Relaxed point defects in CuAlO2 (R-3m)

Each is one defect in a periodic cell, named by the atoms that it adds and removes. Nearby atoms may have rearranged, and its site needn't be the most stable one. Unless it was free, the lattice is the bulk crystal's, which may come from another functional.

One interstitial K atom (Al38Cu38KO76, charge +1), relaxed in r2SCAN:
153
Lattice="-9.9572 -7.3913 0 1.4225 -12.3188 0 -1.4225 -5.7488 11.2953" pbc="T T T"
Cu -8.533 -14.784 -0.001
Cu -2.848 -14.785 0.004
Cu -4.279 -12.315 0.001
Cu -1.421 -12.318 0.002
Cu -5.699 -9.854 0.002
Cu -9.949 -7.387 0.001
Cu -7.114 -7.393 0.001
Cu -4.266 -7.391 0.022
Cu -1.418 -7.403 -0.001
Cu -5.686 -4.922 -0.001
Cu -2.846 -4.936 0.002
Cu -1.42 -2.465 0.002
O -8.54 -19.71 1.861
O -7.115 -17.246 1.86
O -4.267 -17.234 1.861
O -8.531 -14.784 1.859
O -5.69 -14.779 1.859
O -2.844 -14.782 1.866
O -7.115 -12.32 1.859
O -4.268 -12.321 1.863
O -1.421 -12.323 1.862
O -8.536 -9.854 1.862
O -5.701 -9.86 1.862
O -2.837 -9.861 1.86
O -0.001 -9.856 1.862
O -7.123 -7.396 1.862
O -4.268 -7.391 1.901
O -1.412 -7.397 1.86
O -2.844 -4.916 1.862
O 0.002 -4.926 1.859
O -1.421 -2.46 1.861
Al -8.541 -18.066 2.813
Al -5.696 -18.063 2.805
Al -7.115 -15.602 2.812
Al -4.268 -15.599 2.821
Al -8.531 -13.138 2.812
Al -5.691 -13.144 2.814
Al -2.843 -13.145 2.815
Al 0 -13.14 2.818
Al -9.953 -10.672 2.814
Al -7.117 -10.679 2.82
Al -4.268 -10.683 2.806
Al -1.42 -10.68 2.818
Al -8.541 -8.213 2.819
Al -5.703 -8.219 2.827
Al -2.833 -8.219 2.826
Al 0.005 -8.215 2.819
Al -4.267 -5.735 2.826
Al -1.415 -5.745 2.804
Al -2.842 -3.28 2.82
O -7.139 -18.89 3.784
O -8.534 -16.426 3.786
O -5.702 -16.404 3.785
O -2.844 -16.419 3.795
O -7.113 -13.962 3.786
O -4.268 -13.96 3.787
O -1.419 -13.962 3.788
O -8.536 -11.498 3.788
O -5.705 -11.517 3.786
O -2.832 -11.517 3.785
O -0.003 -11.499 3.787
O -4.267 -9.089 3.793
O -9.958 -9.031 3.788
O -7.119 -9.036 3.796
O -1.417 -9.037 3.794
O 0.025 -6.572 3.784
O -5.74 -6.543 3.792
O -2.795 -6.542 3.791
O -1.409 -4.085 3.785
Cu -8.534 -21.34 5.648
Cu -7.321 -18.913 5.645
Cu -8.538 -16.427 5.647
Cu -5.766 -16.25 5.646
Cu -9.761 -13.989 5.644
Cu -7.11 -13.961 5.649
Cu -4.265 -13.964 5.648
Cu -1.411 -13.968 5.648
Cu -2.727 -11.651 5.645
Cu -5.814 -11.649 5.647
Cu -8.534 -11.494 5.648
Cu -0.015 -11.504 5.647
K -4.267 -7.383 5.627
Cu -1.337 -3.924 5.645
Cu -5.001 -18.494 5.663
Cu -2.84 -16.363 5.65
Cu -4.272 -9.854 5.658
Cu -7.162 -9.061 5.652
Cu -1.371 -9.063 5.651
Cu -2.125 -6.155 5.662
O -8.534 -21.348 7.507
O -9.963 -18.893 7.508
O -7.138 -18.886 7.506
O -4.309 -18.869 7.519
O -8.54 -16.423 7.508
O -5.707 -16.408 7.507
O -2.844 -16.43 7.505
O 0.019 -16.407 7.505
O -9.933 -13.958 7.505
O -7.111 -13.962 7.511
O -4.268 -13.968 7.51
O -1.418 -13.967 7.508
O -8.529 -11.496 7.509
O -5.7 -11.523 7.509
O -2.836 -11.523 7.506
O -4.269 -9.083 7.515
O -7.109 -9.033 7.507
O -1.426 -9.034 7.506
O -2.804 -6.549 7.517
Al -8.541 -19.709 8.482
Al -5.696 -19.704 8.479
Al -9.963 -17.247 8.473
Al -7.123 -17.242 8.478
Al -4.276 -17.248 8.477
Al -1.413 -17.248 8.476
Al -8.533 -14.783 8.484
Al -5.691 -14.781 8.487
Al -2.843 -14.79 8.473
Al 0.005 -14.78 8.481
Al -9.947 -12.313 8.477
Al -7.112 -12.323 8.488
Al -4.267 -12.333 8.481
Al -1.421 -12.327 8.482
Al -8.531 -9.851 8.473
Al -5.686 -9.864 8.479
Al -2.85 -9.865 8.476
Al -4.268 -7.393 8.525
Al -1.419 -7.385 8.478
O -8.526 -22.989 9.432
O -9.957 -20.533 9.434
O -7.112 -20.528 9.43
O -8.545 -18.065 9.433
O -5.711 -18.057 9.437
O -2.844 -18.068 9.434
O -9.96 -15.604 9.43
O -7.118 -15.602 9.437
O -4.267 -15.61 9.43
O -1.418 -15.609 9.429
O -2.842 -13.153 9.433
O -8.53 -13.138 9.436
O -5.69 -13.148 9.447
O -7.11 -10.676 9.431
O -4.267 -10.702 9.438
O -1.426 -10.68 9.429
O -5.692 -8.215 9.436
O -2.844 -8.215 9.434
O -1.402 -5.738 9.437
Cu -8.53 -22.992 11.293
Cu -7.11 -20.528 11.292
Cu -8.542 -18.066 11.294
Cu -9.96 -15.603 11.294
Cu -4.263 -15.608 11.294
Cu -1.421 -15.607 11.293
Cu -1.424 -10.678 11.292
